Relaxed surfaces of Cu15Te8 (P3m1)

Miller indices refer to the conventional cell with roughly a = 8.3 Å, c = 7.3 Å. A slab's termination, or an adsorbate's site, needn't be the most stable one. Unless it was free, the lattice is the bulk crystal's, which may come from another functional.

A (0001) slab (30 Cu and 16 Te atoms), relaxed in r2SCAN with the first 16 atoms held:
46
Lattice="8.3398 0 0 -4.1699 7.2225 0 0 0 26.8792" pbc="T T F"
Cu 0 2.212 11.069
Cu -2.254 6.116 11.069
Cu 2.254 6.116 11.069
Te 0 4.815 11.696
Te 2.249 1.298 11.924
Te 6.091 1.298 11.924
Te 4.17 4.626 11.924
Cu 0 0 12.464
Cu 0 4.815 14.416
Te 4.17 0.177 15.006
Te 2.238 3.523 15.006
Te 6.102 3.523 15.006
Te 0 0 15.217
Cu 0 2.618 15.862
Cu -1.903 5.913 15.862
Cu 1.903 5.913 15.862
Te 4.17 0.169 7.681
Te 2.232 3.527 7.681
Te 6.108 3.527 7.681
Te 0 0 7.905
Cu 0 4.815 7.964
Cu 0 2.486 8.552
Cu -2.017 5.98 8.552
Cu 2.017 5.98 8.552
Cu 4.17 2.407 9.292
Cu 1.965 1.135 9.357
Cu 6.375 1.135 9.357
Cu 4.17 4.953 9.357
Cu -2.062 3.624 10.346
Cu 2.062 3.624 10.346
Cu 0 7.197 10.346
Cu 4.17 2.407 16.628
Cu 1.938 1.119 16.659
Cu 6.402 1.119 16.659
Cu 4.17 4.985 16.659
Cu 4.17 0.002 17.64
Cu 2.087 3.61 17.64
Cu 6.253 3.61 17.64
Cu 0 2.311 18.359
Cu -2.168 6.067 18.359
Cu 2.168 6.067 18.359
Te 0 4.815 18.955
Cu 0 0 19.134
Te 2.244 1.296 19.253
Te 6.096 1.296 19.253
Te 4.17 4.631 19.253

A (10-10) slab (30 Cu and 16 Te atoms), relaxed in r2SCAN with the first 19 atoms held:
46
Lattice="7.2856 0 0 0 8.3398 0 0 0 28.5098" pbc="T T F"
Cu 4.131 4.17 11.587
Cu 1.918 0 11.75
Te 6.484 0 11.75
Te 6.713 4.17 11.939
Cu 5.146 2.049 12.933
Cu 5.146 6.291 12.933
Te 2.509 2.238 13.042
Te 2.509 6.102 13.042
Cu 3.364 0 13.947
Cu 4.156 4.17 14.157
Cu 5.858 0 14.352
Te 6.713 2.249 15.267
Te 6.713 6.091 15.267
Cu 4.131 1.944 15.442
Cu 4.131 6.396 15.442
Te 2.509 4.17 16.388
Te 2.72 0 16.565
Cu 7.252 0 16.565
Cu 5.146 4.17 16.607
Te 6.491 2.023 7.841
Te 6.491 6.317 7.841
Cu 5.144 4.17 8.089
Cu 4.027 2.07 8.577
Cu 4.027 6.27 8.577
Te 2.542 0 9.092
Cu 5.324 0 9.318
Cu 0.084 4.17 9.305
Te 2.749 4.17 9.3
Cu 6.065 2.243 10.38
Cu 6.065 6.097 10.38
Cu 3.725 1.469 10.929
Cu 3.725 6.871 10.929
Cu 4.963 0 17.67
Cu 6.276 2.108 17.719
Cu 6.276 6.232 17.719
Cu 3.429 2.264 17.953
Cu 3.429 6.075 17.953
Cu 1.981 4.17 18.996
Te 6.637 4.17 19.175
Cu 3.205 0 19.349
Te 6.911 0 19.365
Cu 5.078 1.761 19.81
Cu 5.078 6.578 19.81
Cu 4.255 4.17 19.977
Te 2.711 2.169 20.612
Te 2.711 6.171 20.612

A (10-10) slab (45 Cu and 24 Te atoms), relaxed in r2SCAN with the first 20 atoms held:
69
Lattice="7.2856 0 0 0 8.3398 0 0 0 35.7323" pbc="T T F"
Te 6.713 2.249 15.267
Te 6.713 6.091 15.267
Cu 4.131 1.944 15.442
Cu 4.131 6.396 15.442
Te 2.509 4.17 16.388
Te 2.72 0 16.565
Cu 7.252 0 16.565
Cu 5.146 4.17 16.607
Cu 5.858 1.916 17.671
Cu 5.858 6.424 17.671
Cu 3.364 2.267 17.874
Cu 3.364 6.073 17.874
Cu 4.131 0 18.81
Cu 1.918 4.17 18.972
Te 6.484 4.17 18.972
Te 6.713 0 19.161
Cu 5.146 2.121 20.155
Cu 5.146 6.219 20.155
Te 2.509 1.932 20.264
Te 2.509 6.408 20.264
Te 6.462 2.025 7.847
Te 6.462 6.315 7.847
Cu 5.109 4.17 8.12
Cu 4.005 2.063 8.643
Cu 4.005 6.276 8.643
Te 2.528 0 9.125
Cu 5.346 0 9.315
Cu 0.066 4.17 9.295
Te 2.709 4.17 9.268
Cu 6.076 2.241 10.39
Cu 6.076 6.099 10.39
Cu 3.819 1.329 11.015
Cu 3.819 7.01 11.015
Cu 4.079 4.17 11.517
Cu 1.822 0 11.727
Te 6.498 0 11.786
Te 6.724 4.17 11.933
Cu 5.214 2.102 12.976
Te 2.536 2.265 13.012
Te 2.536 6.074 13.012
Cu 5.214 6.237 12.976
Cu 3.333 0 13.922
Cu 4.151 4.17 14.141
Cu 5.828 0 14.384
Cu 3.354 4.17 21.167
Cu 4.078 0 21.394
Cu 5.814 4.17 21.589
Te 6.785 1.911 22.419
Te 6.785 6.429 22.419
Cu 4.203 2.274 22.768
Cu 4.203 6.066 22.768
Te 2.638 0 23.743
Cu 5.274 0 23.692
Te 2.554 4.17 23.743
Cu 7.125 4.17 23.8
Cu 4.823 4.17 24.828
Cu 6.146 2.064 24.856
Cu 6.146 6.276 24.856
Cu 3.285 2.016 25.239
Cu 3.285 6.324 25.239
Cu 1.981 0 26.327
Te 6.592 0 26.321
Te 6.827 4.17 26.519
Cu 3.212 4.17 26.659
Cu 5.067 2.365 27.023
Cu 5.067 5.974 27.023
Cu 4.287 0 27.377
Te 2.708 2.003 27.9
Te 2.708 6.337 27.9

A (10-11) slab (30 Cu and 16 Te atoms), relaxed in r2SCAN with the first 17 atoms held:
46
Lattice="8.3398 0 0 4.1699 10.2589 0 0 0 24.3182" pbc="T T F"
Cu 6.424 8.555 10.399
Cu 10.256 8.555 10.399
Cu 4.17 0.065 10.595
Cu 4.17 4.322 11.128
Cu 6.219 6.301 11.662
Cu 10.461 6.301 11.662
Cu 8.34 4.736 11.835
Te 4.17 8.084 11.764
Te 8.34 8.113 12.059
Te 8.34 1.996 12.259
Te 4.17 2.021 12.533
Cu 2.226 3.813 12.729
Cu 6.114 3.813 12.729
Cu 4.17 5.807 13.171
Cu 4.17 10.016 13.679
Cu 1.903 1.557 13.917
Cu 6.437 1.557 13.917
Te 4.17 7.221 7.064
Te 8.34 7.306 7.156
Cu 6.112 8.737 7.785
Cu 10.567 8.737 7.785
Cu 8.34 9.65 8.195
Cu 6.325 6.48 8.532
Cu 10.354 6.48 8.532
Cu 4.17 5.486 8.978
Te 2.065 0.629 9.086
Te 6.274 0.629 9.086
Cu 4.17 9.193 9.326
Te 1.931 4.35 9.851
Te 6.409 4.35 9.851
Cu 8.34 6.502 9.992
Cu 8.34 3.724 14.292
Te 6.442 5.836 14.431
Te 10.237 5.836 14.431
Cu 4.17 0.254 14.773
Cu 4.17 2.637 14.96
Te 6.127 9.49 15.399
Te 10.552 9.49 15.399
Cu 4.17 5.017 15.509
Cu 8.34 1.028 15.752
Cu 2.026 3.789 15.871
Cu 6.313 3.789 15.871
Cu 2.394 1.475 16.467
Cu 5.946 1.475 16.467
Te 8.34 3.036 17.225
Te 4.17 3.13 17.472

A (10-12) slab (60 Cu and 32 Te atoms), relaxed in r2SCAN with the first 46 atoms held:
92
Lattice="8.3398 0 0 0 16.1783 0 0 0 29.0197" pbc="T T F"
Cu 1.944 6.143 11.404
Cu 6.396 6.143 11.404
Cu 4.17 12.995 11.444
Cu 2.267 3.627 11.815
Cu 6.073 3.627 11.815
Te 0 10.5 11.843
Te 1.932 1.108 12.128
Te 6.408 1.108 12.128
Te 4.17 10.434 12.132
Cu 0 7.894 12.456
Cu 4.17 5.561 12.835
Cu 0 3.137 12.921
Cu 4.17 0.685 13.299
Te 2.249 7.463 13.631
Te 6.091 7.463 13.631
Te 0 14.298 13.635
Cu 1.916 4.931 13.95
Cu 6.424 4.931 13.95
Te 4.17 14.236 13.903
Cu 0 0.854 14.101
Cu 0 11.725 14.271
Cu 2.121 2.393 14.433
Cu 6.219 2.393 14.433
Cu 0 6.547 14.697
Cu 2.226 15.873 14.657
Cu 6.114 15.873 14.657
Te 4.17 4.052 15.096
Cu 1.903 13.357 15.068
Cu 6.437 13.357 15.068
Te 0 3.985 15.385
Te 2.238 10.837 15.381
Te 6.102 10.837 15.381
Cu 4.17 1.445 15.708
Cu 0 15.291 16.088
Cu 4.17 12.867 16.173
Cu 0 10.415 16.552
Te 1.921 1.014 16.883
Te 6.419 1.014 16.883
Te 4.17 7.85 16.888
Te 0 7.787 17.156
Cu 2.254 14.661 17.203
Cu 6.086 14.661 17.203
Cu 4.17 10.583 17.354
Cu 4.17 5.276 17.524
Cu 2.049 12.122 17.686
Cu 6.291 12.122 17.686
Te 0 11.091 7.134
Te 4.17 11.122 7.279
Cu 2.128 9.946 8.338
Cu 6.212 9.946 8.338
Cu 1.938 12.332 8.274
Cu 6.402 12.332 8.274
Cu 0 8.834 8.411
Te 2.228 7.483 8.827
Te 6.112 7.483 8.827
Cu 4.17 13.061 8.954
Cu 4.17 9.561 9.674
Cu 0 12.365 9.889
Cu 0 7.058 10.087
Te 2.075 14.017 10.149
Te 6.265 14.017 10.149
Te 4.17 4.548 10.329
Te 0 4.495 10.684
Cu 2.232 11.42 10.718
Cu 6.108 11.42 10.718
Cu 4.17 7.283 10.81
Cu 2.056 8.828 11.14
Cu 6.284 8.828 11.14
Cu 4.17 2.226 11.464
Cu 4.17 16.085 17.568
Cu 1.923 9.446 18.05
Cu 6.416 9.446 18.05
Te 0 13.785 18.277
Cu 2.264 6.868 18.393
Cu 6.076 6.868 18.393
Te 4.17 13.749 18.677
Cu 0 5.377 18.753
Cu 0 11.247 18.934
Te 2.211 4.205 18.998
Te 6.129 4.205 18.998
Cu 4.17 8.911 19.355
Cu 0 7.599 19.637
Cu 4.17 5.707 19.95
Te 2.249 10.892 20.232
Te 6.091 10.892 20.232
Cu 1.781 6.018 20.738
Cu 6.559 6.018 20.738
Cu 2.128 8.433 20.775
Cu 6.211 8.433 20.775
Cu 0 9.713 20.886
Te 4.17 7.329 21.843
Te 0 7.288 22.171
